Relaxed structures: amorphous Al58Si25Ti11La6 oxide

A learned potential made each cell by melting and quenching, and DFT then relaxed it at 0 K.

A cell of the glass, with its volume free (Al22La2O62Si9Ti4), relaxed in r2SCAN+rVV10:
99
Lattice="10.3609 0 0 0 10.3609 0 0 0 10.3609" pbc="T T T"
Si 9.704 2.609 0.155
O 9.453 4.166 0.383
Al 6.433 6.984 0.384
O 5.662 2.08 0.538
Ti 2.459 4.925 0.711
O 7.056 5.417 0.821
La 0.897 9.876 0.834
O 3.993 4.135 0.944
O 0.023 1.763 1.343
O 4.123 9.451 1.576
Al 8.352 4.661 1.654
O 6.529 8.224 1.652
O 7.186 0.593 1.814
O 1.632 6.409 1.871
O 2.317 1.136 2.021
O 1.378 4.063 2.103
O 9.474 8.819 2.229
Al 6.211 2.257 2.308
O 7.814 3.176 2.431
Ti 7.728 9.401 2.526
Al 1.239 2.357 2.645
O 4.567 6.663 2.641
Al 3.63 0.349 2.772
O 9.499 5.233 2.84
Si 0.793 5.503 2.906
Ti 4.93 8.319 2.987
O 5.394 3.688 3.214
O 4.905 1.389 3.252
O 1.204 9.523 3.469
Al 5.39 5.371 3.551
O 7.038 5.963 3.666
O 10.216 7.147 3.945
Si 10.14 8.82 3.855
O 6.454 9.023 3.934
O 0.017 2.614 3.955
Al 8.629 2.971 4.015
O 3.675 9.491 4.029
O 2.525 2.703 4.175
Al 4.302 2.774 4.277
O 8.801 9.716 4.261
O 1.212 5.189 4.486
O 7.65 1.756 4.648
Ti 8.593 6.039 4.567
O 4.274 5.28 4.928
Al 1.18 3.48 5.027
Al 2.206 9.191 5.003
O 8.578 4.307 5.175
O 2.491 7.368 5.233
O 4.998 7.719 5.211
Al 8.255 0.464 5.535
O 0.319 8.721 5.543
Si 6.375 8.545 5.588
Si 3.878 6.609 5.731
Al 0.787 6.912 5.71
O 7.638 7.512 5.728
O 4.688 2.622 5.949
O 6.703 10.111 6.133
O 9.679 6.143 6.205
O 0.612 3.57 6.647
O 2.122 9.926 6.6
O 9.502 0.557 6.811
Al 9.265 4.609 7.025
Al 0.315 9.435 7.217
Si 4.182 2.102 7.339
O 3.868 6.409 7.301
O 1.11 7.423 7.52
O 6.124 8.399 7.46
O 4.642 0.489 7.562
O 2.562 1.978 7.619
O 8.396 3.189 7.644
Al 7.683 7.31 7.561
O 7.739 5.585 7.705
O 9.047 8.545 7.863
Si 6.115 10.074 7.851
Al 8.896 1.615 8.139
Al 2.594 0.094 8.246
O 7.272 0.79 8.323
Al 1.288 3.265 8.273
O 0.235 5.067 8.502
O 4.728 2.995 8.589
Si 0.807 6.545 8.846
O 0.922 10.011 8.834
Al 3.702 7.138 8.861
O 0.053 2.223 9.06
La 6.798 4.085 9.11
O 3.371 8.873 9.057
O 7.623 7.501 9.519
Si 8.954 8.419 9.499
O 2.26 6.318 9.612
O 5.903 9.841 9.622
O 2.252 3.541 9.762
O 3.319 0.893 9.891
O 4.995 6.697 9.887
O 10.278 7.516 9.905
O 8.241 2.049 10.066
Al 3.952 2.614 10.214
Al 4.281 9.809 10.233
Al 7.111 0.697 10.314
O 8.734 9.798 10.294

A cell of the glass, with its volume free (Al22La2O64Si10Ti4), relaxed in r2SCAN+rVV10:
102
Lattice="10.7779 0 0 0 10.7779 0 0 0 10.7779" pbc="T T T"
Al 7.542 1.017 0.095
O 8.626 10.414 0.124
O 10.545 5.27 0.522
Si 4.569 0.586 0.775
O 8.851 1.968 0.756
O 10.06 7.98 0.94
O 6.2 0.414 1.045
O 0.181 10.313 1.038
Al 5.969 4.561 1.071
O 6.587 6.228 1.087
Al 0.139 3.775 1.233
O 4.365 5.249 1.199
Al 2.946 8.937 1.238
Si 4.787 6.826 1.321
O 3.993 1.943 1.354
Al 9.247 9.631 1.691
O 4.245 10.038 1.696
O 1.753 3.894 1.911
O 3.234 7.35 1.906
O 7.683 8.924 2.228
Al 5.97 9.554 2.283
Al 2.737 2.482 2.387
Si 10.289 7.335 2.443
O 5.512 7.849 2.429
Al 9.008 2.001 2.492
Al 7.238 7.069 2.546
O 9.851 3.538 2.649
O 6.495 3.917 2.56
O 1.549 1.268 2.722
O 9.077 6.271 2.662
O 1.962 9.245 2.718
O 0.926 6.616 2.815
O 9.571 0.38 2.948
O 10.107 8.78 3.215
Ti 0.733 10.572 3.271
Ti 2.016 4.901 3.5
Al 2.32 7.635 3.501
O 7.636 1.908 3.607
O 3.283 3.435 3.817
Si 7.036 3.394 3.915
Al 9.666 4.952 3.917
O 5.979 10.201 3.909
O 6.927 6.504 4.151
O 3.113 6.17 4.317
O 0.614 4.608 4.479
O 8.257 4.172 4.705
O 4.281 1.137 4.833
La 8.148 10.61 4.938
Al 4.301 2.793 5.089
O 9.667 6.385 5.116
O 1.479 8.046 5.05
O 0.947 10.632 5.054
O 5.963 3.476 5.179
Si 4.937 10.492 5.154
O 3.75 9.407 5.324
Al 7.95 6.843 5.46
Al 0.319 6.992 5.886
O 7.62 8.51 5.919
Al 2.071 9.525 5.869
Al 7.469 3.896 6.44
O 6.028 10.573 6.376
O 8.201 2.257 6.477
O 3.621 3.377 6.609
La 3.81 5.848 6.557
O 7.644 5.706 6.802
O 1.572 6.202 6.89
O 10.512 8.006 7.201
Al 6.739 9.24 7.373
O 8.457 10.436 7.49
O 3.128 0.833 7.563
O 2.046 9.168 7.635
Al 8.451 1.378 7.912
Si 3.257 2.406 7.897
O 6.594 3.778 7.96
Al 1.54 7.482 8.139
Al 9.352 8.973 8.085
O 5.213 8.834 8.239
O 1.829 2.942 8.427
Al 7.452 6.405 8.448
O 7.805 8.163 8.422
O 3.277 7.036 8.557
O 9.981 1.814 8.699
O 5.7 6.303 8.668
O 10.637 4.443 8.813
O 4.477 2.627 8.948
Ti 2.688 10.443 8.984
Si 0.366 2.939 9.104
Si 6.066 2.888 9.149
Si 4.746 7.548 9.104
O 7.104 1.503 9.174
O 10.367 9.621 9.355
O 8.696 5.952 9.527
O 0.483 7.012 9.532
O 1.363 0.579 9.632
Si 10.23 5.69 9.799
O 4.117 0.158 10.077
Ti 10.406 0.568 10.471
Al 0.398 8.588 10.512
O 2.125 8.967 10.477
O 6.326 3.365 10.649
O 0.406 2.589 10.717
O 4.689 7.786 10.709

A cell of the glass, with its volume free (Al21La3O62Si9Ti4), relaxed in r2SCAN+rVV10:
99
Lattice="10.5159 0 0 0 10.5159 0 0 0 10.5159" pbc="T T T"
Al 7.985 5.277 0.145
O 8.982 6.852 0.242
O 5.85 1.069 0.601
Al 4.812 5.312 0.723
O 1.586 10.09 0.707
Al 2.482 1.051 0.824
Al 0.275 6.837 0.764
Al 1.567 4.23 0.949
O 10.174 3.546 0.971
O 5.559 3.683 1.028
O 2.005 7.57 1.103
O 8.135 9.937 1.109
O 1.818 2.506 1.61
O 3.071 5.029 1.556
O 8.133 4.827 1.917
O 0.471 5.484 1.96
O 3.589 0.638 2.132
Si 5.22 0.756 2.053
O 4.867 6.608 2.053
Ti 8.494 8.368 2.102
Al 3.071 6.7 2.247
O 10.223 7.97 2.168
Al 8.542 0.48 2.545
O 10.258 0.675 2.475
O 7.739 1.967 2.55
Al 6.529 3.196 2.477
Si 9.7 4.577 2.452
O 5.917 9.934 2.617
O 3.623 8.617 2.743
Al 0.596 2.092 2.853
O 7.203 7.277 2.851
Ti 5.279 8.262 3.044
O 5.234 2.003 3.162
La 1.319 9.347 3.198
O 10.305 3.476 3.577
O 8.499 9.495 3.563
Al 7.426 5.727 3.725
O 2.213 6.905 3.78
O 6.498 4.25 3.873
O 9.228 5.511 3.92
O 1.714 1.368 4.019
Ti 3.459 1.75 4.057
O 5.228 8.58 4.968
O 0.261 8.716 5.137
O 3.815 0.399 5.241
O 3.423 3.151 5.206
Al 10.246 4.622 5.187
O 1.488 5.024 5.319
Si 2.482 6.335 5.257
O 6.822 6.394 5.318
O 4.055 5.936 5.449
La 8.557 8.101 5.753
Al 5.308 7.067 5.904
Al 5.441 10.181 5.926
La 5.788 3.63 6.041
O 6.17 1.364 6.125
O 0.339 3.102 6.246
Al 2.102 3.607 6.402
O 9.4 5.575 6.447
O 2.158 7.462 6.399
Si 0.971 8.583 6.597
O 7.017 9.597 6.602
O 9.112 0.983 6.683
Al 2.999 0.399 6.888
O 1.586 10.001 7.018
O 8.412 3.417 7.097
Al 7.466 0.692 7.189
Si 9.704 2.376 7.204
O 4.426 10.058 7.449
O 2.778 2.104 7.467
O 10.257 8.071 7.504
O 2.523 4.801 7.628
O 5.203 7.401 7.647
O 6.698 4.997 7.721
Si 8.402 5.112 7.664
O 8.041 6.873 8.181
Al 4.525 8.763 8.627
O 10.243 2.304 8.731
Al 6.307 6.473 8.678
O 4.96 2.912 8.812
O 7.019 1.122 8.88
Si 3.437 2.423 8.972
Al 9.345 7.86 9.063
O 8.447 9.372 9.089
O 9.127 4.864 9.156
Si 2.58 5.133 9.191
O 2.968 8.629 9.331
O 3.981 5.769 9.666
O 3.276 1.095 9.823
O 2.551 3.542 9.805
O 5.817 8.893 9.797
Al 9.423 3.233 9.916
O 0.382 8.146 9.956
Ti 7.145 10.109 9.987
Al 6.195 2.519 10.065
O 1.25 5.538 10.072
O 7.729 3.32 10.305
O 6.39 5.928 10.344
Si 1.833 8.712 10.418

A cell of the glass, with its volume free (Al22La2O64Si10Ti4), relaxed in r2SCAN+rVV10:
102
Lattice="10.6686 0 0 0 10.6686 0 0 0 10.6686" pbc="T T T"
O 7.308 3.894 0.016
O 3.529 8.182 0.004
O 8.632 8.595 0.069
La 1.302 2.349 0.234
O 4.673 3.914 0.218
O 10.271 3.832 0.328
Si 5.98 4.861 0.439
O 0.744 8.522 0.642
Al 6.39 10.536 0.824
O 6.809 1.777 0.986
O 4.691 0.235 1.122
Al 2.348 8.134 1.257
Al 6.964 3.109 2.081
Al 9.973 4.004 2.055
O 6.099 4.769 2.057
Si 3.591 0.193 2.241
O 2.531 1.417 2.186
O 2.388 6.683 2.199
La 9.346 7.93 2.3
O 2.034 4.025 2.374
O 7.272 10.254 2.411
O 0.003 2.414 2.472
O 10.608 5.569 2.503
O 2.902 9.39 2.473
O 8.369 3.938 2.675
Si 1.537 5.521 2.831
Al 2.156 2.638 3.462
O 7.72 6.645 3.531
O 10.487 10.338 3.56
O 6.37 2.698 3.671
O 4.232 0.261 3.79
Al 10.341 1.365 3.816
Ti 7.042 5.138 3.815
O 0.268 7.882 3.828
O 4.676 7.862 3.954
Si 7.584 10.58 3.982
O 8.614 1.314 4.236
Al 3.585 9.257 4.264
O 3.688 2.829 4.395
Al 5.113 1.683 4.509
O 1.662 5.347 4.483
O 8.152 9.194 4.586
Si 0.433 9.255 4.602
O 1.067 1.994 4.778
O 5.387 5.242 4.905
O 6.474 0.59 4.979
O 1.949 9.807 4.963
Al 7.483 2.454 5.193
O 8.054 4.347 5.285
Ti 4.912 7.216 5.571
Ti 4.142 4.07 5.803
Si 1.913 6.103 5.864
O 5.576 2.735 6.004
O 1.543 7.641 5.996
O 3.949 8.865 6.036
Al 8.043 8.32 6.133
O 10.362 9.253 6.13
O 3.48 5.928 6.215
O 6.572 7.368 6.245
O 9.228 6.931 6.51
Al 1.271 1.87 6.601
O 2.397 3.402 6.642
O 10.14 1.266 6.725
Al 2.363 9.259 6.707
Al 8.482 5.313 6.785
O 7.867 2.498 6.958
O 0.97 5.655 7.151
O 2.266 0.468 7.269
Al 0.198 7.503 7.304
O 7.952 9.686 7.32
Al 9.589 10.373 7.267
Al 6.356 3.374 7.528
O 4.665 4.176 7.714
O 6.957 5.107 7.717
Al 9.448 2.588 7.828
Al 1.485 4.197 7.984
O 9.395 4.45 8.1
O 1.438 8.73 8.124
O 0.593 2.702 8.213
O 4.879 7.588 8.375
Al 6.273 6.571 8.521
O 7.733 7.569 8.719
O 3.969 9.949 8.781
Si 2.784 0.34 8.862
O 6.027 2.471 9.016
O 10.316 7.442 9.013
O 9.771 10.049 8.972
Al 7.835 9.491 9.219
Ti 4.047 3.457 9.28
O 3.294 1.789 9.377
O 8.742 2.427 9.473
O 2.406 4.269 9.457
Si 4.603 8.639 9.591
Al 0.543 9.168 9.657
Si 8.92 7.285 9.813
O 1.569 0.064 9.9
O 7.353 0.375 9.943
Al 8.967 4.308 9.923
Si 7.237 2.032 10.047
O 5.98 6.133 10.212
O 6.042 9.124 10.252
O 8.847 5.938 10.626

A cell of the glass, with its volume free (Al22La2O64Si9Ti5), relaxed in r2SCAN+rVV10:
102
Lattice="10.7668 0 0 0 10.7668 0 0 0 10.7668" pbc="T T T"
O 4.511 5.846 0.072
O 0.651 2.517 0.2
Al 2.027 3.664 0.154
O 0.854 5.162 0.215
O 2.185 9.886 0.166
O 8.585 2.361 0.498
Al 4.803 2.289 0.719
Al 9.962 5.156 0.816
Al 8.645 10.326 0.776
O 5.669 8.146 1.298
Al 0.895 10.146 1.305
O 7.073 10.645 1.343
O 10.137 0.275 1.356
Ti 10.148 2.176 1.376
O 0.407 8.454 1.51
O 9.365 6.499 1.632
Al 4.92 6.652 1.58
O 4.619 0.833 1.745
O 8.559 8.877 1.818
O 2.386 3.785 1.864
O 3.203 6.859 2.048
O 4.91 3.283 2.171
O 9.955 3.962 2.155
Si 9.795 7.9 2.224
Al 6.755 8.99 2.278
O 1.616 0.423 2.521
Al 6.259 0.791 2.533
Al 3.336 0.407 2.817
O 5.78 5.836 2.851
Si 3.51 3.444 2.95
O 7.437 1.761 3.416
Al 2.449 6.206 3.423
O 10.356 1.941 3.482
O 0.799 5.628 3.54
O 5.991 10.136 3.518
O 3.058 2.018 3.698
O 7.119 7.906 3.812
O 9.958 7.996 3.825
Ti 10.522 4.102 3.995
O 3.429 4.757 3.989
O 3.402 9.895 3.971
Al 1.245 1.434 4.077
Si 6.435 6.433 4.16
O 2.105 7.512 4.559
Ti 8.645 1.63 4.664
O 7.641 5.503 4.738
Al 0.349 7.156 4.836
O 8.9 10.417 4.949
O 1.144 3.11 4.987
O 1.157 0.043 5.232
O 9.211 3.472 5.154
Al 7.932 8.862 5.153
Ti 4.965 10.079 5.176
Al 2.239 9.208 5.272
O 5.274 6.487 5.367
O 5.114 1.06 5.547
Al 4.328 5.014 5.516
O 10.22 5.727 5.478
O 5.277 3.631 5.732
Si 8.65 5.936 5.93
O 6.39 9.276 5.94
O 0.532 8.525 6.12
Al 10.361 10.439 6.097
O 7.467 2.128 6.191
O 8.427 7.515 6.188
O 3.696 9.246 6.316
Si 5.823 2.27 6.383
O 9.977 1.462 6.519
Al 1.499 3.533 6.62
O 2.77 4.992 6.579
Ti 9.124 2.925 7.185
O 8.463 5.122 7.339
O 9.575 9.693 7.468
O 2.857 2.864 7.666
O 0.152 3.855 7.715
La 5.363 8.121 7.799
O 5.425 2.148 7.933
Al 0.1 8.245 7.911
Si 3.291 4.453 8.066
O 4.75 4.999 8.262
O 0.779 6.711 8.496
O 6.992 9.418 8.502
O 1.158 9.444 8.621
Al 3.929 1.821 8.731
O 8.296 2.543 8.726
Si 8.549 9.316 8.69
O 3.362 0.247 8.761
O 9.204 7.76 8.813
Al 8.392 6.156 8.857
Al 0.386 5.117 9.066
O 6.739 6.605 9.056
O 3.501 8.429 9.245
O 2.26 4.691 9.281
Si 2.555 9.776 9.323
Al 5.726 5.363 9.714
O 9.482 5.167 9.842
O 9.071 10.149 9.934
Si 7.452 2.741 10.132
O 6.937 4.259 10.239
O 3.529 2.657 10.319
O 6.156 1.863 10.514
La 2.242 7.167 10.716

A cell of the glass, with its volume free (Al22La2O62Si9Ti4), relaxed in r2SCAN+rVV10:
99
Lattice="10.6348 0 0 0 10.6348 0 0 0 10.6348" pbc="T T T"
O 0.262 0.438 0.226
O 5.893 3.716 0.192
Al 4.841 2.079 0.533
Al 9.733 4.072 0.566
O 6.357 1.197 0.655
O 5.356 9.063 0.707
Al 1.004 8.264 0.755
O 2.679 8.717 0.75
Al 6.818 10.098 0.792
O 3.806 5.747 0.941
Al 2.075 5.647 1.068
Al 7.898 1.959 1.241
O 8.773 5.455 1.208
O 8.482 0.228 1.275
O 1.093 4.123 1.275
Al 7.177 6.152 1.413
Al 4.945 4.55 1.454
Al 3.929 9.623 1.499
Si 10.05 10.535 1.468
O 3.856 0.715 1.596
O 0.874 6.773 1.611
O 10.262 8.948 1.64
O 9.411 2.91 1.885
O 4.21 3.058 1.972
O 7.297 7.613 2.4
O 6.046 5.304 2.598
O 10.613 0.617 2.799
O 6.464 10.272 2.803
Si 1.332 4.032 2.904
Al 3.536 1.734 3.021
La 9.657 6.86 3.043
O 7.555 2.271 3.068
O 2.425 5.224 3.134
O 4.261 8.746 3.096
Al 6.106 8.612 3.245
O 1.959 2.609 3.415
Si 9.051 3.315 3.466
O 10.543 4.37 3.571
O 8.213 4.645 3.828
Al 6.604 1.043 3.872
O 2.637 0.321 3.998
O 1.305 8.45 4.049
Ti 0.754 1.213 4.253
O 4.986 1.886 4.282
Al 6.54 4.956 4.291
Ti 2.891 9.107 4.301
O 9.732 2.319 4.665
O 4.577 4.534 4.797
Al 3.036 5.491 4.795
O 8.95 9.011 4.841
O 6.384 8.549 5.009
O 10.272 6.912 5.313
O 3.476 7.179 5.334
O 0.365 10.438 5.327
O 7.251 0.441 5.371
Al 10.614 8.659 5.382
Si 5.056 3.081 5.47
Si 7.599 9.529 5.531
O 6.63 3.533 5.628
O 7.023 6.042 5.605
O 1.734 4.905 5.725
O 1.162 1.864 6.166
Al 0.192 5.535 6.15
O 3.293 9.527 6.192
Al 10.194 2.697 6.395
O 9.493 4.376 6.444
Ti 1.679 0.058 6.721
O 4.218 2.639 6.742
Si 3.726 7.997 6.737
Al 7.684 4.687 6.809
Al 6.728 7.264 6.859
O 0.797 8.84 6.954
O 7.544 9.031 7.168
O 5.17 7.819 7.395
O 9.506 2.137 7.845
O 0.484 6.132 7.831
O 7.205 5.98 8.02
O 2.837 7.634 8.023
O 7.293 3.581 8.273
Al 1.115 7.72 8.261
O 1.647 0.278 8.419
Ti 3.663 3.38 8.385
O 1.892 3.874 8.396
O 9.504 10.131 8.409
O 7.326 0.907 8.502
Si 7.934 10.012 8.564
Si 8.193 2.281 8.745
O 4.682 4.852 8.662
Si 0.98 5.045 9.008
Al 0.287 10.296 9.338
Al 6.365 4.812 9.351
O 10.277 4.511 9.644
O 3.946 2.209 9.662
O 0.608 8.559 9.69
O 1.862 6.047 9.94
La 4.395 7.321 9.93
O 7.39 9.33 9.89
O 8.539 2.638 10.318
O 6.344 6.192 10.533
